Relaxed point defects in Nd2O2Te (I4/mmm)

Each is one defect in a periodic cell, named by the atoms that it adds and removes. Nearby atoms may have rearranged, and its site needn't be the most stable one. Unless it was free, the lattice is the bulk crystal's, which may come from another functional.

Ca in place of one Nd atom (CaNd23O24Te12, charge -1), loosely relaxed in r2SCAN:
60
Lattice="8.1241 -8.1241 0 10.1551 2.031 -6.4719 10.1551 2.031 6.4719" pbc="T T T"
Nd 16.261 -4.077 -4.387
Nd 12.17 0.013 -4.388
O 16.219 -6.092 -3.264
O 18.278 -4.035 -3.261
O 10.154 -0.027 -3.258
O 12.215 2.03 -3.266
O 12.193 -6.094 -3.236
O 10.152 -4.055 -3.227
O 14.211 -4.058 -3.226
O 22.341 -4.057 -3.227
O 12.19 -2.034 -3.232
O 16.241 -2.029 -3.23
O 6.089 -0.006 -3.23
O 14.218 -0.007 -3.224
O 18.277 -0.008 -3.226
O 16.238 2.032 -3.233
Ca 18.278 -6.092 -2.175
Nd 10.157 -6.09 -2.078
Nd 14.247 -6.092 -2.072
Nd 18.279 -2.064 -2.073
Nd 6.096 -2.027 -2.062
Nd 10.154 -1.998 -2.072
Nd 14.215 -2.032 -2.059
Nd 22.335 -2.032 -2.062
Nd 14.182 2.03 -2.072
Nd 18.275 2.029 -2.078
Te 8.128 -4.077 -0.018
Te 12.165 -4.077 0.002
Te 16.234 -4.051 0.002
Te 20.318 -4.064 0.002
Te 24.372 -4.061 -0.009
Te 4.053 0.005 -0.016
Te 8.116 -0.004 0.003
Te 12.195 -0.013 0.002
Te 16.267 0.024 0.001
Te 20.31 0.009 -0.015
Nd 10.153 2.031 2.032
Nd 10.136 -6.113 2.08
Nd 14.207 -6.095 2.067
Nd 6.09 -2.034 2.076
Nd 10.149 -2.038 2.066
Nd 14.216 -2.032 2.067
Nd 18.28 -2.028 2.065
Nd 22.339 -2.03 2.074
Nd 14.221 2.031 2.067
Nd 18.296 2.048 2.081
O 16.249 -6.096 3.224
O 10.16 -4.059 3.234
O 14.214 -4.064 3.236
O 18.28 -4.066 3.22
O 12.182 -2.03 3.242
O 16.249 -2.031 3.243
O 10.153 0.004 3.218
O 14.217 0.002 3.237
O 18.273 -0.003 3.235
O 12.18 2.032 3.225
Nd 16.249 -4.065 4.395
Nd 12.182 0.005 4.396
Te 14.219 -2.029 6.467
Te 10.152 2.03 6.451

Ca in place of one Nd atom (CaNd23O24Te12, charge +1), loosely relaxed in r2SCAN:
60
Lattice="8.1241 -8.1241 0 10.1551 2.031 -6.4719 10.1551 2.031 6.4719" pbc="T T T"
Nd 16.075 -3.888 -4.647
Nd 12.192 -0.009 -4.399
O 14.212 -4.061 -3.278
O 16.244 -2.031 -3.279
O 12.204 -6.074 -3.202
O 16.721 -5.629 -3.2
O 17.827 -4.537 -3.208
O 20.155 -2.187 -3.236
O 12.192 -2.05 -3.24
O 10.176 -0.043 -3.232
O 14.234 -0.008 -3.23
O 18.258 -0.025 -3.195
O 6.243 0.159 -3.225
O 12.234 2.008 -3.234
Nd 10.141 -6.1 -2.073
Nd 22.287 -2.072 -2.085
Nd 6.134 -1.976 -2.082
Nd 10.167 -2.043 -2.061
Nd 14.209 -2.024 -2.061
Nd 14.231 2.017 -2.056
Nd 18.286 2.043 -2.071
Nd 14.199 -5.989 -2.012
Nd 18.18 -2.021 -2.013
Ca 10.395 1.792 -1.888
Te 8.087 -4.083 0.017
Te 12.117 -4.107 0.008
Te 20.277 -4.111 -0.024
Te 16.18 -3.988 0.026
Te 24.38 -4.011 0.027
Te 12.244 -0.063 0.031
Te 4.093 0.014 -0.015
Te 8.158 0.038 -0.018
Te 20.299 -0.045 -0.017
Te 16.295 0.079 0.019
Nd 10.176 -6.223 2.041
Nd 10.156 2.027 2.047
Nd 18.401 2.015 2.043
Nd 14.216 -6.082 2.062
Nd 10.113 -2.079 2.086
Nd 6.091 -1.991 2.058
Nd 14.209 -2.026 2.093
Nd 18.265 -2.032 2.06
Nd 22.298 -2.032 2.052
Nd 14.261 2.071 2.089
O 12.171 -6.111 3.213
O 16.25 -6.091 3.22
O 18.273 -4.065 3.212
O 12.136 -2.072 3.247
O 20.294 -2.038 3.239
O 6.099 0.014 3.235
O 10.147 -0.017 3.202
O 14.256 0.049 3.237
O 18.294 0.02 3.206
O 12.196 2.037 3.211
O 14.19 -4.064 3.252
O 16.249 -2.002 3.261
Nd 16.246 -4.06 4.363
Nd 12.178 0.007 4.369
Te 14.153 -1.957 6.424
Te 10.172 2.004 6.455
